Relaxed structures from a DFT study of the aqueous equilibrium [Ta(C2O4)(OH)3(H2O)] ⇌ [Ta(C2O4)(OH)4]⁻ + H⁺; ligand, in any protonation state: oxalate

They can include metastable forms and fragments. Learned potentials proposed many of the starting structures.

A dissolved species (2 C, 5 H, 8 O and 1 Ta atoms, singlet), relaxed in B3LYP-D4 in a continuum of water:
16
pbc="F F F"
Ta 0.723 -0.031 -0.582
O -1.17 -0.896 -0.507
C -2.192 -0.256 -0.016
O -3.334 -0.67 0.049
C -1.786 1.157 0.5
O -0.515 1.386 0.328
O -2.591 1.926 0.991
O 0.758 -0.718 1.577
O 1.582 -1.708 -0.822
O 2.173 1.135 -0.205
O 0.49 0.477 -2.399
H 1.603 -2.54 -0.326
H 2.259 1.952 0.309
H 1.549 -1.197 1.878
H 0.546 -0.066 2.268
H -0.095 0.048 -3.044

A dissolved species (2 C, 7 H, 9 O and 1 Ta atoms, singlet), relaxed in B3LYP-D4 in a continuum of water:
19
pbc="F F F"
Ta -0.796 0.381 -1.318
O 2.835 1.478 1.765
C 2.095 0.627 2.202
O 2.245 0.097 3.405
C 0.885 0.057 1.413
O 0.71 0.546 0.26
O 0.207 -0.818 1.977
O -1.903 1.253 -0.013
O 0.499 -0.842 -2.051
O -2.225 -0.093 -2.511
O -1.384 -1.438 -0.071
O -0.157 1.984 -2.155
H 1.539 -0.569 3.549
H -1.97 1.189 0.951
H 1.113 -1.456 -1.626
H -2.147 -0.724 -3.243
H -1.13 -2.29 -0.464
H -0.91 -1.387 0.804
H 0.495 2.003 -2.873

A dissolved species (2 C, 5 H, 8 O and 1 Ta atoms, singlet), relaxed in B3LYP-D4 in a continuum of water:
16
pbc="F F F"
Ta 0.647 0.122 -0.624
O -1.075 -0.981 -0.181
C -2.129 -0.406 0.322
O -3.185 -0.952 0.586
C -1.898 1.117 0.558
O -0.702 1.48 0.194
O -2.757 1.842 1.022
O 0.987 -0.35 1.584
O 1.493 -1.535 -0.995
O 2.12 1.282 -0.311
O 0.222 0.631 -2.4
H 1.235 -2.461 -0.873
H 2.487 1.696 0.484
H 1.91 -0.462 1.866
H 0.493 -1.098 1.961
H 0.153 0.075 -3.192

A dissolved species (2 C, 5 H, 8 O and 1 Ta atoms, singlet), relaxed in B3LYP-D4 in a continuum of water:
16
pbc="F F F"
Ta -0.331 0.628 0.568
O 1.123 -3.162 -0.336
C 0.932 -1.976 -0.141
O -0.188 -1.432 0.238
C 2.056 -0.912 -0.32
O 1.626 0.286 -0.047
O 3.184 -1.206 -0.67
O -0.706 0.489 -1.681
O -2.197 0.35 0.787
O 0.16 0.702 2.396
O -0.233 2.478 0.148
H -1.252 1.189 -2.078
H -1.041 -0.354 -2.03
H -2.767 -0.424 0.658
H -0.309 0.377 3.18
H -0.058 2.967 -0.671

A dissolved species (2 C, 7 H, 9 O and 1 Ta atoms, singlet), relaxed in B3LYP-D4 in a continuum of water:
19
pbc="F F F"
Ta 0.344 0.097 0.228
O -1.272 -0.061 -1.158
C -1.738 0.962 -1.789
O -2.653 0.96 -2.6
C -0.985 2.256 -1.397
O -0.048 2.018 -0.525
O -1.256 3.349 -1.862
O 1.647 1.253 1.108
O -1.017 0.085 1.592
O 1.461 -0.518 -1.216
O -0.275 -2.106 0.119
O 1.638 -1.158 1.627
H 1.639 2.19 0.859
H -1.814 -0.456 1.692
H 1.316 -1.223 -1.863
H 0.422 -2.748 -0.099
H -0.76 -2.474 0.877
H 1.206 -1.836 2.174
H 2.144 -0.589 2.233

A dissolved species (2 C, 7 H, 9 O and 1 Ta atoms, singlet), relaxed in B3LYP-D4 in a continuum of water:
19
pbc="F F F"
Ta -0.196 0.251 0.389
O -0.023 -0.337 -1.666
C -0.597 0.317 -2.62
O -0.548 0.054 -3.812
C -1.389 1.527 -2.066
O -2.01 2.294 -2.78
O -1.299 1.602 -0.77
O -1.499 -1.15 0.62
O -0.988 1.517 1.649
O 1.127 -1.628 0.161
O 1.53 1.096 0.267
O 0.536 -0.449 2.435
H -1.4 -2.103 0.486
H -0.784 1.33 2.578
H 1.303 -1.781 -0.784
H 1.996 -1.594 0.596
H 2.396 0.724 0.044
H 1.477 -0.287 2.625
H 0.368 -1.383 2.65

A dissolved species (2 C, 7 H, 9 O and 1 Ta atoms, singlet), relaxed in B3LYP-D4 in a continuum of water:
19
pbc="F F F"
Ta 0.211 -0.193 0.799
O 0.918 1.501 -0.285
C 1.58 1.39 -1.393
O 2.028 2.314 -2.053
C 1.754 -0.092 -1.814
O 1.197 -0.9 -0.972
O 2.352 -0.414 -2.831
O 1.57 -0.414 1.882
O -1.261 -0.691 2.028
O -0.097 -2.377 0.484
O -0.412 1.729 1.75
O -1.563 0.13 -0.722
H -2.18 -0.565 1.751
H -0.331 2.532 1.207
H 0.121 -2.735 -0.394
H -1.285 1.734 2.178
H -0.959 -2.732 0.76
H -2.302 -0.501 -0.721
H -1.341 0.282 -1.655

A dissolved species (2 C, 5 H, 8 O and 1 Ta atoms, singlet), relaxed in B3LYP-D4 in a continuum of water:
16
pbc="F F F"
Ta 0.437 -1.297 -0.199
O 0.198 2.17 2.221
C 0.051 1.284 1.395
O 0.801 0.259 1.196
C -1.162 1.327 0.431
O -1.31 0.421 -0.379
O -1.979 2.334 0.525
O -0.855 -2.126 0.978
O -0.194 -1.906 -1.926
O 1.452 0.302 -1.431
O 1.876 -2.273 0.043
H -1.684 2.946 1.233
H -0.61 -2.817 1.611
H -0.95 -1.478 -2.359
H 1.76 0.036 -2.314
H 2.169 0.818 -1.025

A dissolved species with 12 outer waters (2 C, 29 H, 20 O and 1 Ta atoms, singlet), relaxed in B3LYP-D4 in a continuum of water:
52
pbc="F F F"
Ta 0.382 -0.081 0.523
O 2.322 -3.621 -0.524
C 2.004 -2.493 -0.201
O 0.791 -2.079 0.036
C 3.04 -1.347 -0.009
O 2.477 -0.234 0.329
O 4.239 -1.526 -0.162
O 0.466 0.084 -1.741
O -1.522 -0.294 0.171
O 0.238 -0.324 2.349
O 0.623 1.806 0.455
H 0.016 0.921 -2.023
H -0.006 -0.661 -2.234
H -1.879 -0.412 -0.723
H -0.06 0.221 3.184
H 1.368 2.308 -0.025
O -0.434 3.281 2.586
H -0.089 2.801 1.799
H -1.283 3.652 2.301
O -0.837 -1.837 -2.987
H -1.638 -1.494 -3.412
H -1.154 -2.486 -2.304
O 1.003 4.577 -2.568
H 0.672 5.418 -2.219
H 0.261 3.941 -2.452
O 3.061 0.888 -2.547
H 2.187 0.487 -2.351
H 3.012 1.149 -3.479
O -3.541 -3.486 0.73
H -3.603 -2.602 1.161
H -4.388 -3.6 0.271
O -0.573 1.101 4.26
H -0.613 1.952 3.758
H -1.513 0.801 4.362
O 2.523 3.02 -0.839
H 2.062 3.67 -1.42
H 2.818 2.31 -1.457
O -3.534 -0.931 1.876
H -4.319 -0.473 1.537
H -2.793 -0.631 1.291
O -1.36 -3.598 -0.988
H -0.629 -3.194 -0.479
H -2.151 -3.525 -0.403
O 5.635 -3.841 -0.958
H 5.074 -3.085 -0.683
H 5.007 -4.566 -1.094
O -3.085 0.061 4.425
H -3.795 0.695 4.608
H -3.276 -0.284 3.519
O -0.769 2.513 -2.004
H -0.718 2.522 -1.03
H -1.716 2.528 -2.216

A dissolved species with 12 outer waters (2 C, 29 H, 20 O and 1 Ta atoms, singlet), relaxed in B3LYP-D4 in a continuum of water:
52
pbc="F F F"
Ta 0.341 -0.721 -0.141
O 1.936 -3.89 -2.367
C 1.7 -2.873 -1.738
O 0.563 -2.554 -1.196
C 2.786 -1.784 -1.488
O 2.307 -0.764 -0.837
O 3.936 -1.917 -1.866
O -0.198 -0.102 -2.192
O -1.575 -0.937 0.04
O 0.677 -1.476 1.52
O 0.599 1.149 0.24
H -0.356 0.886 -2.349
H -0.955 -0.612 -2.617
H -2.21 -0.781 -0.676
H 0.143 -1.965 2.249
H -0.16 1.796 0.24
O -2.544 -3.293 1.12
H -3.485 -3.217 1.342
H -2.282 -2.4 0.795
O -1.901 -0.137 3.856
H -2.267 0.168 3.012
H -1.158 0.49 4.053
O 2.123 2.696 -1.548
H 1.751 2.129 -0.839
H 2.366 3.522 -1.103
O -1.884 -3.832 -1.678
H -0.958 -3.546 -1.525
H -2.279 -3.788 -0.784
O -0.833 -2.575 3.255
H -1.487 -2.979 2.642
H -1.263 -1.73 3.552
O -2.166 -1.546 -3.199
H -3.041 -1.138 -3.111
H -2.198 -2.369 -2.649
O 3.071 4.227 1.922
H 3.688 4.15 1.177
H 2.377 4.824 1.598
O 1.773 -0.52 -4.214
H 1.112 -0.388 -3.505
H 1.25 -0.552 -5.028
O 2.035 1.712 2.558
H 1.554 1.468 1.737
H 2.401 2.604 2.366
O 0.159 1.53 4.508
H -0.15 2.425 4.714
H 0.848 1.648 3.801
O -0.473 2.482 -2.554
H 0.461 2.713 -2.34
H -0.96 2.737 -1.744
O -1.465 2.854 0.081
H -2.311 2.471 0.365
H -1.399 3.703 0.546

A dissolved species with 12 outer waters (2 C, 31 H, 21 O and 1 Ta atoms, singlet), relaxed in B3LYP-D4 in a continuum of water:
55
pbc="F F F"
Ta 0.256 -0.85 0.263
O 2.638 1.176 3.097
C 1.938 0.396 2.457
O 1.489 0.583 1.269
C 1.489 -0.969 3.021
O 0.747 -1.609 2.183
O 1.813 -1.366 4.135
O -0.904 -1.009 -1.651
O 1.769 -1.656 -0.584
O -1.149 0.422 0.796
O -0.813 -2.468 0.437
O 0.887 0.801 -1.176
H -1.674 -1.622 -1.598
H -1.285 -0.155 -1.992
H 2.462 -1.374 -1.238
H -2.081 0.288 0.5
H -0.763 -3.07 1.225
H 0.337 1.629 -1.063
H 0.929 0.587 -2.145
O -0.709 2.808 -0.513
H -0.96 2.152 0.177
H -0.136 3.48 -0.062
O 3.525 1.75 -0.999
H 2.58 1.474 -0.995
H 3.591 2.392 -1.723
O 1.257 0.176 -3.777
H 0.609 -0.44 -4.154
H 1.307 0.911 -4.408
O 0.578 -3.814 4.698
H 1.27 -4.478 4.837
H 1.062 -2.972 4.531
O 3.305 3.308 1.342
H 3.096 2.627 2.018
H 3.468 2.784 0.526
O -0.93 -4.288 2.441
H -0.668 -5.154 2.093
H -0.361 -4.149 3.239
O 0.926 4.548 0.792
H 1.143 5.361 0.31
H 1.801 4.121 0.989
O -3.098 -2.512 -0.94
H -2.384 -2.737 -0.294
H -3.437 -3.348 -1.292
O 3.564 -0.768 -2.406
H 2.876 -0.494 -3.048
H 3.793 0.068 -1.949
O -3.69 0.141 -0.321
H -3.662 -0.815 -0.545
H -3.339 0.588 -1.121
O -2.148 1.287 -2.368
H -2.324 1.56 -3.281
H -1.695 2.039 -1.934
O -6.205 1.011 0.43
H -6.77 0.96 -0.354
H -5.322 0.693 0.124

A dissolved species with 12 outer waters (2 C, 31 H, 21 O and 1 Ta atoms, singlet), relaxed in B3LYP-D4 in a continuum of water:
55
pbc="F F F"
Ta 0.779 -0.259 0.225
O 2.766 0.734 3.803
C 2.193 0.2 2.869
O 1.775 0.792 1.791
C 1.872 -1.31 2.833
O 1.252 -1.642 1.75
O 2.181 -2.074 3.738
O -0.129 0.054 -1.81
O 2.385 -0.558 -0.753
O -0.887 0.506 0.954
O -0.156 -1.917 -0.298
O 1.106 1.848 -0.438
H -0.666 -0.711 -2.069
H -0.688 0.87 -1.991
H 2.622 -0.772 -1.697
H -1.739 0.078 0.712
H -0.275 -2.662 0.346
H 0.355 2.447 -0.294
H 1.423 1.991 -1.381
O -1.698 2.079 -2.368
H -1.645 2.871 -1.759
H -1.556 2.422 -3.263
O -1.601 4.16 -0.694
H -1.462 3.821 0.234
H -0.847 4.744 -0.867
O 0.794 -3.158 -2.582
H 0.037 -3.268 -3.177
H 0.423 -2.73 -1.772
O 3.475 -1.503 6.181
H 3.033 -1.652 5.318
H 3.503 -2.379 6.593
O 2.766 -1.388 -3.258
H 2.025 -2.037 -3.152
H 2.45 -0.742 -3.908
O -0.821 -4.021 1.314
H -1.794 -3.863 1.395
H -0.742 -4.847 0.812
O -3.486 -3.319 1.523
H -4.105 -3.928 1.093
H -3.436 -2.534 0.924
O 2.005 2.184 -2.895
H 1.62 1.484 -3.446
H 1.703 3.012 -3.301
O -2.883 -1.157 -0.036
H -2.036 -1.529 -0.359
H -3.277 -0.667 -0.8
O -1.213 3.103 1.753
H -1.135 2.147 1.511
H -0.293 3.358 1.995
O -3.878 0.398 -2.05
H -4.029 -0.042 -2.901
H -3.142 1.033 -2.216
O 1.496 3.576 2.276
H 1.708 2.649 2.034
H 1.872 4.108 1.558

A dissolved species (2 C, 4 H, 8 O and 1 Ta atoms, charge -1, singlet), relaxed in B3LYP-D4 in a continuum of water:
15
pbc="F F F"
Ta -0.666 0.24 0.639
O 1.082 -0.909 0.253
C 1.604 -0.975 -0.926
O 2.605 -1.61 -1.233
C 0.813 -0.137 -1.981
O -0.208 0.463 -1.476
O 1.176 -0.095 -3.152
O 0.648 1.642 0.998
O -2.148 1.399 0.269
O -0.915 -0.088 2.543
O -1.556 -1.447 0.233
H 1.604 1.538 1.101
H -2.393 1.798 -0.579
H -0.497 0.499 3.191
H -1.148 -2.317 0.121

A dissolved species (2 C, 2 H, 7 O and 1 Ta atoms, charge -1, singlet), relaxed in B3LYP-D4 in a continuum of water:
12
pbc="F F F"
Ta 0.446 -0.604 0.838
O -0.327 -0.824 -1.115
C -0.354 0.171 -1.947
O -0.772 0.139 -3.093
C 0.223 1.472 -1.315
O 0.609 1.285 -0.09
O 0.284 2.522 -1.935
O 2.06 -1.296 0.778
O 0.438 0.358 2.529
O -0.675 -2.118 1.323
H -1.642 -2.063 1.267
H -0.29 0.957 2.76

A dissolved species (2 C, 6 H, 9 O and 1 Ta atoms, charge -1, singlet), relaxed in B3LYP-D4 in a continuum of water:
18
pbc="F F F"
Ta 0.205 0.219 0.632
O 0.06 -0.107 -1.535
C -0.648 -1.056 -2.033
O -0.785 -1.304 -3.228
C -1.35 -1.909 -0.943
O -1.088 -1.5 0.25
O -2.065 -2.863 -1.234
O -0.388 -0.433 2.394
O 1.043 1.54 1.848
O 1.758 -0.957 0.419
O -1.333 1.376 0.145
O 1.499 1.713 -0.584
H -0.953 -1.219 2.345
H 0.835 1.406 2.785
H 2.138 -1.263 -0.416
H -1.649 1.951 0.859
H 1.201 1.805 -1.505
H 1.52 2.604 -0.199

A dissolved species (2 C, 4 H, 8 O and 1 Ta atoms, charge -1, singlet), relaxed in B3LYP-D4 in a continuum of water:
15
pbc="F F F"
Ta -0.253 -0.959 0.616
O 0.034 1.076 1.163
C 1.103 1.719 0.817
O 1.361 2.884 1.088
C 2.081 0.835 -0.015
O 1.628 -0.362 -0.193
O 3.146 1.273 -0.43
O -0.962 0.205 -1.401
O -2.139 -0.771 1.103
O 0.321 -1.775 2.074
O -0.268 -2.469 -0.624
H -1.209 1.136 -1.274
H -2.731 -0.249 0.541
H -0.411 -2.35 -1.575
H -1.7 -0.194 -1.89

A dissolved species (2 C, 4 H, 8 O and 1 Ta atoms, charge -1, singlet), relaxed in B3LYP-D4 in a continuum of water:
15
pbc="F F F"
Ta 0.124 -0.994 -0.144
O -0.635 0.573 -1.39
C -1.174 1.641 -0.901
O -1.666 2.555 -1.552
C -1.15 1.68 0.662
O -0.593 0.643 1.177
O -1.634 2.63 1.271
O 0.977 -1.797 -1.471
O 0.9 -1.766 1.474
O -1.593 -1.888 -0.093
O 1.895 0.475 -0.106
H 1.675 -2.345 1.43
H -1.882 -2.505 -0.782
H 2.767 0.078 -0.267
H 1.989 1.02 0.692

A dissolved species (2 C, 2 H, 7 O and 1 Ta atoms, charge -1, singlet), relaxed in B3LYP-D4 in a continuum of water:
12
pbc="F F F"
Ta -0.111 -0.82 0.646
O 1.041 -0.112 -0.98
C 1.047 1.139 -1.318
O 1.694 1.637 -2.226
C 0.105 1.988 -0.413
O -0.483 1.265 0.489
O -0.032 3.191 -0.573
O 1.111 -1.052 1.883
O -1.761 -0.884 1.677
O -0.285 -2.489 -0.331
H -2.609 -0.609 1.296
H 0.285 -3.252 -0.151

A dissolved species (2 C, 6 H, 9 O and 1 Ta atoms, charge -1, singlet), relaxed in B3LYP-D4 in a continuum of water:
18
pbc="F F F"
Ta 1.097 -0.518 0.003
O -2.09 1.602 -0.3
C -2.717 0.822 0.474
O -3.941 0.836 0.696
C -1.881 -0.271 1.239
O -0.595 -0.177 1.149
O -2.459 -1.128 1.898
O -0.083 -1.457 -1.226
O 1.903 0.874 1.1
O 2.546 -0.549 -1.283
O 1.659 -2.027 1.057
O 0.315 1.29 -1.09
H -0.84 -1.11 -1.719
H 1.672 1.814 1.116
H 3.359 -0.038 -1.148
H 2.424 -2.592 0.872
H 0.283 1.188 -2.055
H -0.651 1.441 -0.781

A dissolved species (2 C, 2 H, 7 O and 1 Ta atoms, charge -1, singlet), relaxed in B3LYP-D4 in a continuum of water:
12
pbc="F F F"
Ta -0.075 -0.526 0.908
O 0.827 -0.607 -1.012
C 0.406 0.139 -1.986
O 0.846 0.151 -3.125
C -0.77 1.061 -1.547
O -1.073 0.895 -0.298
O -1.311 1.834 -2.323
O -1.253 -1.823 0.99
O -0.396 0.666 2.407
O 1.548 -1.393 1.543
H -1.165 0.574 2.99
H 2.416 -0.971 1.454

A dissolved species (2 C, 2 H, 7 O and 1 Ta atoms, charge -1, singlet), relaxed in B3LYP-D4 in a continuum of water:
12
pbc="F F F"
Ta -0.1 -0.85 -0.532
O -0.046 1.269 -0.706
C -0.021 2.033 0.34
O -0.022 3.254 0.34
C 0.013 1.209 1.662
O 0.014 -0.067 1.439
O 0.036 1.748 2.758
O 0.725 -2.451 0.195
O 0.736 -0.901 -2.283
O -1.802 -1.207 -0.744
H 0.229 -3.151 0.645
H 0.238 -0.886 -3.114

A dissolved species (2 C, 4 H, 8 O and 1 Ta atoms, charge -1, singlet), relaxed in B3LYP-D4 in a continuum of water:
15
pbc="F F F"
Ta -0.812 1.126 -0.603
O 0.298 -0.711 -0.72
C 0.994 -1.528 -0.039
O 2.067 -2.034 -0.373
C 0.422 -1.967 1.345
O -0.644 -1.603 1.786
O 1.218 -2.798 2.001
O -1.076 3.075 -0.633
O 0.512 1.394 0.859
O -0.89 0.916 -2.557
O -2.384 0.563 -0.026
H 2.012 -2.963 1.447
H -1.944 3.427 -0.882
H 0.321 2.097 1.497
H -0.094 1.007 -3.102

A dissolved species (2 C, 4 H, 8 O and 1 Ta atoms, charge -1, singlet), relaxed in B3LYP-D4 in a continuum of water:
15
pbc="F F F"
Ta 0.166 -1.294 0.055
O -0.541 0.318 -1.315
C -0.387 1.551 -1.057
O -0.704 2.531 -1.731
C 0.295 1.794 0.313
O 0.616 0.838 1.008
O 0.503 3.028 0.676
O -1.616 -0.862 0.935
O 0.723 -2.176 1.712
O -0.56 -2.742 -1.014
O 1.782 -1.05 -0.689
H 0.172 3.631 -0.024
H -2.083 -0.023 1.036
H 1.659 -2.405 1.813
H -0.025 -3.14 -1.717

A dissolved species with 12 outer waters (2 C, 28 H, 20 O and 1 Ta atoms, charge -1, singlet), relaxed in B3LYP-D4 in a continuum of water:
51
pbc="F F F"
Ta -0.207 -0.004 -0.335
O 1.759 -0.841 -0.62
C 2.298 -0.896 -1.793
O 3.412 -1.328 -2.055
C 1.352 -0.34 -2.9
O 0.216 0.039 -2.44
O 1.697 -0.287 -4.08
O 0.851 1.676 -0.206
O -1.847 0.818 -0.858
O -0.325 -0.051 1.606
O -0.757 -1.858 -0.438
H 1.682 1.677 0.326
H -2.089 1.092 -1.794
H -0.026 0.703 2.174
H -0.245 -2.701 -0.295
O -2.981 -2.636 1.01
H -2.251 -2.269 0.455
H -3.267 -1.894 1.563
O 0.536 -4.155 0.137
H -0.037 -4.335 0.92
H 1.355 -3.774 0.528
O 2.619 -2.672 1.347
H 2.001 -2.471 2.084
H 2.44 -1.967 0.691
O 0.593 2.04 3.101
H 0.342 2.177 4.026
H 0.165 2.765 2.574
O 2.92 1.612 1.636
H 2.221 1.734 2.317
H 3.18 0.681 1.712
O 0.549 -2.121 3.15
H 0.184 -1.366 2.622
H 0.654 -1.784 4.052
O -0.476 3.669 1.224
H -1.418 3.386 1.178
H -0.022 3.045 0.61
O -1.122 -4.23 2.402
H -1.858 -3.729 1.982
H -0.559 -3.526 2.795
O -2.473 1.53 -3.337
H -2.66 2.479 -3.39
H -1.757 1.372 -4.001
O -3.04 2.592 0.912
H -2.689 1.901 0.303
H -3.329 2.106 1.7
O -0.519 1.108 -5.267
H -0.859 0.583 -6.008
H 0.247 0.597 -4.925
O 1.161 3.159 -2.509
H 1.061 2.63 -1.683
H 1.315 4.064 -2.201

A dissolved species with 12 outer waters (2 C, 28 H, 20 O and 1 Ta atoms, charge -1, singlet), relaxed in B3LYP-D4 in a continuum of water:
51
pbc="F F F"
Ta -0.353 -0.219 0.264
O 0.941 -1.245 -1.098
C 1.095 -0.847 -2.311
O 1.789 -1.391 -3.164
C 0.28 0.45 -2.608
O -0.37 0.868 -1.583
O 0.278 0.991 -3.712
O 1.29 0.561 0.93
O -1.49 1.2 0.859
O -0.356 -1.49 1.764
O -1.752 -1.388 -0.521
H 2.129 0.069 1.158
H -2.095 1.718 0.257
H -0.062 -1.168 2.656
H -1.935 -2.289 -0.187
O 3.021 -0.047 4.31
H 2.041 -0.163 4.334
H 3.361 -0.638 4.999
O 0.289 -0.406 4.172
H -0.241 0.423 4.05
H -0.108 -0.863 4.929
O -1.841 -3.705 1.131
H -1.32 -2.987 1.56
H -2.668 -3.753 1.635
O 3.425 -0.861 1.701
H 3.376 -0.615 2.656
H 2.994 -1.746 1.651
O 1.197 1.272 -6.355
H 1.773 2.052 -6.369
H 0.887 1.208 -5.427
O 1.899 -3.194 1.492
H 1.921 -3.763 2.276
H 1.058 -2.692 1.568
O 2.564 -1.154 -5.883
H 2.284 -1.219 -4.948
H 2.159 -0.311 -6.179
O -1.09 1.847 3.517
H -1.884 2.146 3.985
H -1.37 1.659 2.59
O -3.698 -0.1 -1.912
H -3.03 -0.634 -1.408
H -4.56 -0.455 -1.647
O -3.053 2.356 -0.986
H -3.409 1.495 -1.336
H -3.827 2.874 -0.716
O -1.714 3.147 -3.423
H -1.036 2.454 -3.549
H -2.15 2.909 -2.578
O 1.393 2.851 2.522
H 1.404 2.076 1.917
H 0.563 2.72 3.018

A dissolved species with 12 outer waters (2 C, 28 H, 20 O and 1 Ta atoms, charge -1, singlet), relaxed in B3LYP-D4 in a continuum of water:
51
pbc="F F F"
Ta -0.552 -0.781 0.535
O -0.066 1.298 0.52
C 0.882 1.763 -0.232
O 1.231 2.929 -0.31
C 1.568 0.644 -1.07
O 1.063 -0.523 -0.847
O 2.482 0.886 -1.848
O -1.716 -0.049 -1.344
O -2.197 -0.349 1.507
O 0.443 -1.255 1.937
O -0.886 -2.547 -0.212
H -2.503 0.543 -1.186
H -2.929 0.101 1.056
H -1.341 -2.639 -1.086
H -1.992 -0.778 -1.947
O 3.712 3.315 -2.415
H 3.245 2.479 -2.189
H 4.462 3.041 -2.964
O 1.108 -4.404 -0.31
H 0.766 -5.308 -0.377
H 0.314 -3.818 -0.225
O 2.003 -2.725 -2.35
H 1.751 -1.915 -1.859
H 1.775 -3.447 -1.724
O -1.859 0.716 4.057
H -2.019 0.307 3.176
H -0.879 0.687 4.151
O -3.702 1.664 -0.784
H -3.246 2.244 -0.117
H -4.477 1.301 -0.33
O 2.453 -3.194 1.867
H 1.791 -2.474 1.962
H 2.081 -3.736 1.14
O -2.749 3.234 3.59
H -2.434 2.321 3.824
H -3.694 3.238 3.806
O -2.187 3.152 0.885
H -1.405 2.564 0.858
H -2.434 3.203 1.84
O 0.925 0.467 4.006
H 0.84 -0.192 3.273
H 1.305 -0.029 4.747
O 4.451 4.575 -0.057
H 5.33 4.954 -0.204
H 4.227 4.127 -0.908
O 0.095 -2.847 -4.284
H 0.828 -2.796 -3.614
H 0.272 -2.126 -4.907
O -2.022 -2.392 -2.688
H -2.813 -2.856 -3.001
H -1.3 -2.57 -3.351

A dissolved species with 12 outer waters (2 C, 28 H, 20 O and 1 Ta atoms, charge -1, singlet), relaxed in B3LYP-D4 in a continuum of water:
51
pbc="F F F"
Ta 0.31 -0.07 -0.788
O 1.214 1.724 -0.143
C 2.232 2.227 -0.754
O 2.757 3.303 -0.489
C 2.74 1.312 -1.91
O 2.007 0.257 -2.05
O 3.723 1.607 -2.575
O -0.573 1.453 -2.301
O -1.202 0.415 0.346
O 1.157 -1.198 0.321
O -0.478 -1.353 -2.018
H -0.775 2.377 -1.981
H -2.111 0.449 -0.039
H -1.185 -1.084 -2.646
H -1.373 1.116 -2.766
O 0.387 4.553 0.759
H 0.019 3.825 1.312
H 1.263 4.225 0.476
O -2.622 -0.082 -3.223
H -3.22 -0.112 -3.984
H -3.184 -0.076 -2.409
O 2.571 -3.45 0.874
H 2.04 -2.646 0.643
H 1.91 -4.134 1.061
O 1.747 1.885 3.468
H 0.893 2.028 3.008
H 2.22 1.208 2.931
O -3.68 -0.017 -0.725
H -4.491 0.438 -0.45
H -3.692 -0.904 -0.273
O -0.376 -4.049 -1.514
H -0.418 -3.101 -1.789
H -1.12 -4.474 -1.967
O -0.715 2.407 2.166
H -0.946 1.686 1.528
H -1.489 2.514 2.738
O -0.896 -3.157 1.066
H -0.736 -3.619 0.21
H -0.266 -2.411 1.023
O -3.492 -2.377 0.569
H -2.549 -2.618 0.756
H -3.855 -3.139 0.092
O -1.06 3.962 -1.503
H -1.99 4.094 -1.268
H -0.552 4.209 -0.687
O 3.117 0.001 1.939
H 2.43 -0.376 1.345
H 3.459 -0.785 2.421
O 3.944 -2.457 3.034
H 3.468 -2.673 3.85
H 3.439 -2.913 2.315
